Relaxed structures from a DFT study of amorphous Rh80P20; melt-quenched

They can include metastable forms, forms that only their symmetry keeps from distorting, and reference structures, such as a clean host or a free molecule. Many lattices were held, and may come from another functional. Learned potentials proposed many of the starting structures, and made any amorphous part.

A cell of the glass (28 P and 112 Rh atoms), relaxed in PBEsol with its volume free:
140
Lattice="12.4038 0 0 0 12.4038 0 0 0 12.4038" pbc="T T T"
Rh 3.336 0.032 0.185
Rh 5.083 2.001 0.178
Rh 10.656 12.162 0.332
Rh 2.174 10.122 0.384
Rh 2.05 2.257 0.56
P 6.968 10.628 0.63
Rh 4.411 6.821 0.658
P 11.088 5.894 0.789
Rh 6.742 8.325 0.75
Rh 0.032 4.021 0.91
P 2.339 7.735 1.046
Rh 10.854 8.203 0.968
P 7.118 1.504 1.158
Rh 3.902 4.063 1.404
Rh 12.218 10.487 1.43
Rh 8.312 3.618 1.514
Rh 8.884 6.175 1.454
Rh 5.512 12.133 1.471
Rh 8.347 12.097 1.698
Rh 10.44 2.046 1.761
Rh 0.334 0.65 1.872
Rh 4.346 9.424 1.872
Rh 0.485 6.538 2.117
P 1.907 4.662 2.171
Rh 6.197 5.43 2.201
Rh 2.697 11.465 2.526
Rh 3.625 1.578 2.649
Rh 5.993 2.885 2.573
P 5.426 7.483 2.672
Rh 9.256 9.65 2.733
Rh 1.503 9.053 2.769
Rh 10.753 4.609 2.874
Rh 10.615 11.926 2.936
Rh 6.689 10.254 2.989
P 11.538 9.149 3.116
Rh 3.232 7.094 3.179
Rh 0.799 2.962 3.266
Rh 8.269 1.787 3.437
Rh 7.554 7.738 3.418
Rh 10.234 7.28 3.583
P 1.679 0.892 3.686
Rh 8.221 5.157 3.831
P 4.535 10.901 3.764
Rh 4.239 4.521 3.965
Rh 0.524 11.231 3.991
Rh 5.9 0.333 4.103
Rh 11.012 1.676 4.257
P 9.523 3.401 4.428
Rh 1.676 5.332 4.408
P 11.895 5.921 4.371
Rh 8.489 11.779 4.423
P 4.855 2.361 4.493
Rh 5 8.79 4.51
Rh 5.979 6.137 4.867
Rh 0.26 8.007 4.878
Rh 2.413 9.641 5.105
Rh 10.627 10.088 5.061
Rh 3.198 12.253 5.133
Rh 2.727 2.561 5.239
Rh 6.762 3.465 5.168
Rh 7.824 9.508 5.325
Rh 11.658 3.983 5.418
Rh 0.665 0.89 5.736
P 10.896 12.267 5.655
Rh 8.3 6.96 5.796
P 7.184 0.323 6.1
Rh 9.001 1.667 6.077
Rh 3.585 6.653 6.142
Rh 10.769 6.631 6.251
Rh 5.455 10.846 6.32
Rh 9.062 4.407 6.426
P 2.458 4.473 6.373
Rh 5.151 1.327 6.54
P 3.913 8.99 6.62
Rh 4.662 4.024 6.679
Rh 0.401 10.83 6.675
P 11.666 8.846 6.785
Rh 6.04 8.043 6.867
Rh 0.871 5.921 7.036
Rh 9.077 11.478 7.182
Rh 6.776 5.482 7.266
Rh 1.53 8.459 7.334
Rh 9.454 8.8 7.28
Rh 0.74 3.162 7.381
Rh 2.477 1.092 7.638
P 7.213 9.94 7.558
Rh 11.186 0.92 7.682
Rh 2.923 10.799 7.679
Rh 7.046 2.732 7.77
P 9.8 2.831 7.901
P 4.65 5.886 8.163
Rh 10.94 4.967 8.3
Rh 6.707 12.352 8.347
P 4.381 12.383 8.38
Rh 8.717 6.756 8.521
Rh 3.809 7.984 8.64
Rh 2.87 4.397 8.719
Rh 11.744 7.58 8.667
Rh 11.103 10.248 8.796
Rh 4.557 2.339 8.94
Rh 0.849 11.854 9.03
P 0.676 1.692 9.12
P 0.646 4.863 9.081
Rh 5.346 10.134 9.063
Rh 8.864 1.225 9.256
Rh 6.29 7.217 9.384
Rh 8.577 4.087 9.464
Rh 5.974 4.468 9.565
Rh 1.702 6.804 9.617
Rh 8.015 9.405 9.586
P 9.202 11.347 9.592
Rh 11.16 2.736 9.765
Rh 1.086 9.326 9.751
P 9.922 5.857 10.186
Rh 11.044 0.098 10.271
Rh 2.528 1.331 10.412
Rh 6.728 2.102 10.443
Rh 2.9 11.008 10.431
Rh 4.102 6.003 10.537
Rh 4.973 0.197 10.552
Rh 10.094 8.166 10.568
Rh 1.091 3.491 10.795
Rh 11.993 5.833 10.982
Rh 7.454 11.837 10.998
Rh 3.654 3.552 11.184
Rh 7.861 6.168 11.223
Rh 3.202 8.453 11.166
P 5.446 7.969 11.274
Rh 11.658 10.124 11.372
P 7.811 3.743 11.652
Rh 5.172 10.23 11.722
Rh 0.833 12.188 11.791
Rh 10.079 4.157 11.901
Rh 8.832 1.617 12.02
Rh 0.655 7.995 11.951
Rh 11.853 1.917 12.079
Rh 5.816 4.61 12.148
Rh 2.075 5.618 12.342
Rh 9.044 10.054 12.328
P 8.81 7.842 12.393

A cell of the glass (28 P and 112 Rh atoms), relaxed in PBEsol with its volume free:
140
Lattice="12.406 0 0 0 12.406 0 0 0 12.406" pbc="T T T"
Rh 9.702 5.711 0.042
Rh 1.893 6.438 0.113
Rh 1.495 11.889 0.052
Rh 5.108 8.982 0.188
P 2.803 1.361 0.518
Rh 4.12 11.777 0.556
Rh 6.465 0.596 0.843
Rh 2.338 3.592 0.84
Rh 4.438 5.363 0.836
Rh 12.268 4.947 0.907
Rh 10.206 10.579 1.089
Rh 8.837 3.503 1.184
P 2.928 9.903 1.194
P 5.747 7.127 1.328
Rh 7.359 10.156 1.411
P 12.04 11.95 1.384
P 8.541 12.153 1.433
Rh 11.98 7.562 1.524
Rh 0.497 1.775 1.607
Rh 6.209 3.526 1.827
Rh 7.758 5.897 1.794
Rh 0.779 9.966 1.875
Rh 10.387 1.04 1.982
Rh 3.462 7.733 1.994
P 11.099 3.349 2.106
P 2.301 5.558 2.148
Rh 4.373 1.606 2.225
Rh 9.381 8.221 2.342
Rh 10.312 5.574 2.577
Rh 4.866 10.08 2.559
Rh 2.669 11.748 2.87
Rh 7.906 1.474 2.959
Rh 6.865 8.137 3.032
Rh 3.702 3.976 3.209
Rh 5.501 5.85 3.341
Rh 6.039 12.192 3.413
Rh 0.407 5.533 3.458
Rh 8.667 11.145 3.509
Rh 0.091 0.051 3.604
Rh 2.108 1.962 3.581
P 7.408 4.486 3.62
Rh 11.097 9.804 3.69
Rh 9.436 3.362 3.805
P 11.128 7.41 3.812
Rh 0.99 8.162 3.852
Rh 12.111 2.866 4.061
P 1.16 10.458 4.132
Rh 2.875 6.343 4.217
P 4.055 0.712 4.276
Rh 8.542 6.525 4.263
Rh 5.992 2.818 4.355
Rh 4.379 8.391 4.418
Rh 10.201 0.775 4.606
Rh 6.562 9.965 4.633
Rh 4.267 10.927 5.013
Rh 1.783 4.05 5.091
Rh 8.883 8.944 5.325
Rh 10.797 5.6 5.405
P 10.045 11.037 5.38
Rh 2.159 0.014 5.522
Rh 8.032 1.723 5.64
Rh 6.288 7.156 5.595
Rh 4.477 4.869 5.667
Rh 3.711 2.375 5.791
Rh 5.703 0.548 5.934
Rh 8.14 4.387 5.858
Rh 2.274 9.546 5.876
Rh 0.975 6.439 5.952
Rh 11.598 8.34 5.951
Rh 12.23 11.027 5.979
Rh 7.9 11.515 6.096
Rh 12.352 1.268 6.213
Rh 10.354 2.901 6.154
Rh 3.531 7.339 6.668
Rh 5.291 9.347 6.846
P 1.749 2.457 6.889
P 6.277 5.285 6.887
Rh 6.12 2.976 7.02
Rh 8.569 6.73 6.983
P 7.452 8.797 7.095
Rh 10.012 0.499 7.24
Rh 0.088 4.078 7.172
Rh 2.534 5.066 7.416
Rh 9.88 10.232 7.562
Rh 3.6 11.134 7.606
P 10.281 7.947 7.691
P 1.233 10.539 7.703
Rh 10.051 4.734 7.8
Rh 7.289 0.78 8.006
Rh 1.324 8.26 8.005
Rh 11.855 6.415 8.128
Rh 1.734 0.472 8.166
Rh 4.363 1.324 8.175
Rh 6.09 7.103 8.403
Rh 8.991 2.556 8.478
Rh 7.318 10.624 8.469
Rh 7.625 4.797 8.692
P 5.437 11.839 8.745
Rh 11.889 1.89 8.809
Rh 4.857 4.624 8.763
Rh 11.838 11.508 8.85
P 3.624 6.509 8.957
Rh 3.881 8.762 9.002
Rh 2.048 3.076 9.077
Rh 8.54 8.426 9.222
Rh 11.311 8.791 9.509
Rh 1.514 6 9.656
Rh 9.311 12.096 9.69
Rh 6.516 2.64 9.926
P 4.199 2.758 9.899
Rh 11.672 4.297 9.946
Rh 9.695 6.19 9.939
Rh 1.833 10.496 9.901
P 7.385 6.489 10.241
Rh 6.174 9.041 10.221
P 0.881 0.208 10.258
P 10.175 1.795 10.256
P 1.037 8.194 10.283
Rh 4.388 10.847 10.483
Rh 6.783 0.037 10.558
Rh 3.181 0.756 10.606
Rh 8.99 3.778 10.819
Rh 4.859 6.804 10.902
P 10.516 10.415 10.866
Rh 3.358 4.61 10.997
Rh 11.92 6.745 11.294
Rh 8.287 10.147 11.267
Rh 0.979 2.184 11.383
P 1.036 4.492 11.359
Rh 11.36 0.02 11.534
Rh 2.768 8.665 11.655
Rh 6.679 4.931 11.806
Rh 12.4 9.426 11.902
Rh 8.813 1.211 12.04
Rh 4.738 2.602 12.085
P 6.15 10.955 12.077
P 7.07 2.658 12.179
Rh 11.039 2.869 12.206
Rh 7.47 7.648 12.158
Rh 9.977 8.277 12.155

A cell of the glass (28 P and 112 Rh atoms), relaxed in PBEsol with its volume free:
140
Lattice="12.423 0 0 0 12.423 0 0 0 12.423" pbc="T T T"
Rh 6.096 6.601 0.085
Rh 10.889 7.059 0.085
Rh 1.731 1.068 0.362
Rh 2.126 8.135 0.612
Rh 5.622 12.135 0.552
Rh 4.23 2.102 0.741
Rh 9.303 9.717 0.661
Rh 10.057 3.604 0.825
Rh 2.989 4.313 0.822
P 3.792 10.976 0.767
Rh 11.982 9.322 1.027
P 7.607 8.1 1.145
Rh 0.296 3.314 1.212
Rh 8.855 5.999 1.178
Rh 8.19 12.209 1.233
Rh 1.699 10.833 1.445
Rh 6.67 2.007 1.498
Rh 4.585 9.023 1.464
Rh 5.481 4.335 1.584
P 0.305 7.12 1.556
Rh 10.852 11.89 1.651
P 8.926 1.878 1.795
Rh 4.027 6.555 2.116
Rh 6.885 10.124 2.099
Rh 11.342 5.35 2.184
Rh 3.491 0.259 2.38
Rh 0.596 0.612 2.585
Rh 8.051 3.985 2.646
Rh 1.577 5.404 2.635
Rh 6.786 6.406 2.648
Rh 2.317 2.609 2.659
P 10.518 9.919 2.766
Rh 10.855 1.866 2.854
Rh 8.706 8.493 3.143
Rh 6.046 0.016 3.217
Rh 1.749 8.08 3.175
Rh 11.436 7.861 3.278
Rh 4.778 2.54 3.363
Rh 8.841 11.267 3.536
Rh 3.362 10.262 3.635
Rh 0.26 10.464 3.587
Rh 9.285 5.965 3.87
Rh 8.251 1.484 3.979
Rh 5.031 5.042 4.033
Rh 5.323 8.11 4.024
P 5.684 10.343 4.015
Rh 0.21 3.406 4.053
P 1.979 12.179 4.068
P 3.156 6.36 4.235
P 11.483 5.319 4.442
Rh 2.708 4.034 4.713
Rh 11.205 12.332 4.749
Rh 9.87 3.524 4.85
P 6.111 1.663 4.986
Rh 7.17 3.752 5.028
Rh 4.066 0.342 5.07
Rh 10.282 9.603 5.18
Rh 1.11 6.199 5.261
Rh 6.878 6.329 5.259
P 8.729 7.713 5.366
Rh 3.05 8.32 5.46
Rh 0.462 8.794 5.502
Rh 7.358 9.521 5.499
Rh 1.383 1.355 5.589
P 11.592 2.006 5.553
P 9.178 11.557 5.71
Rh 10.961 7.073 5.813
Rh 6.947 12.127 5.841
Rh 2.118 10.977 5.959
Rh 4.81 10.303 6.129
Rh 4.497 2.899 6.156
Rh 9.555 1.285 6.448
Rh 4.439 6.168 6.397
Rh 11.87 4.34 6.59
Rh 8.934 5.558 6.671
P 8.721 3.365 6.941
Rh 11.813 10.817 7.007
Rh 6.945 2.086 7.137
Rh 2.124 4.696 7.151
Rh 6.477 7.688 7.391
P 4.361 8.4 7.408
Rh 6.458 4.743 7.476
P 1.41 9.425 7.476
Rh 4.84 0.208 7.634
Rh 9.14 8.353 7.707
Rh 11.798 1.772 7.868
P 10.692 6.165 7.941
Rh 2.355 7.363 7.907
Rh 9.154 11.48 7.918
Rh 2.652 2.121 7.985
P 4.2 4.428 7.978
Rh 11.97 8.202 7.969
Rh 1.247 12.346 7.993
Rh 6.612 10.59 8.065
Rh 3.255 10.399 8.426
P 0.758 3.388 8.549
Rh 10.127 3.991 8.634
P 10.613 9.898 8.762
Rh 5.136 2.603 8.933
Rh 0.218 5.63 8.915
Rh 7.068 0.498 9.042
P 3.182 0.15 9.194
Rh 9.461 1.379 9.218
Rh 8.125 6.07 9.152
Rh 4.811 6.12 9.357
P 7.419 8.197 9.402
Rh 11.343 12.11 9.414
Rh 5.287 8.907 9.53
Rh 0.692 10.189 9.526
Rh 7.589 3.358 9.745
Rh 2.554 4.308 9.887
Rh 10.439 7.23 9.909
P 2.04 6.522 10.006
Rh 8.513 10.002 9.972
Rh 0.832 1.307 10.21
Rh 5.166 11.56 10.185
Rh 2.855 8.653 10.417
P 6.608 5.343 10.619
Rh 3.452 1.784 10.732
Rh 12.244 3.764 10.745
P 10.145 2.903 10.757
Rh 0.359 7.764 10.877
Rh 10.903 9.606 11.003
Rh 9.643 5.101 11.136
Rh 6.035 1.633 11.232
Rh 2.675 11.492 11.241
Rh 7.459 11.856 11.261
Rh 4.911 4.009 11.36
Rh 8.421 7.635 11.448
Rh 9.906 11.954 11.579
Rh 3.502 6.27 11.711
P 4.637 8.261 11.749
P 1.257 9.752 11.731
P 1.766 3.071 11.773
Rh 8.559 1.736 11.857
Rh 6.528 9.537 11.948
Rh 0.001 11.642 11.889
Rh 11.413 1.577 12.225
Rh 7.489 4.104 12.386
Rh 0.894 5.657 12.357
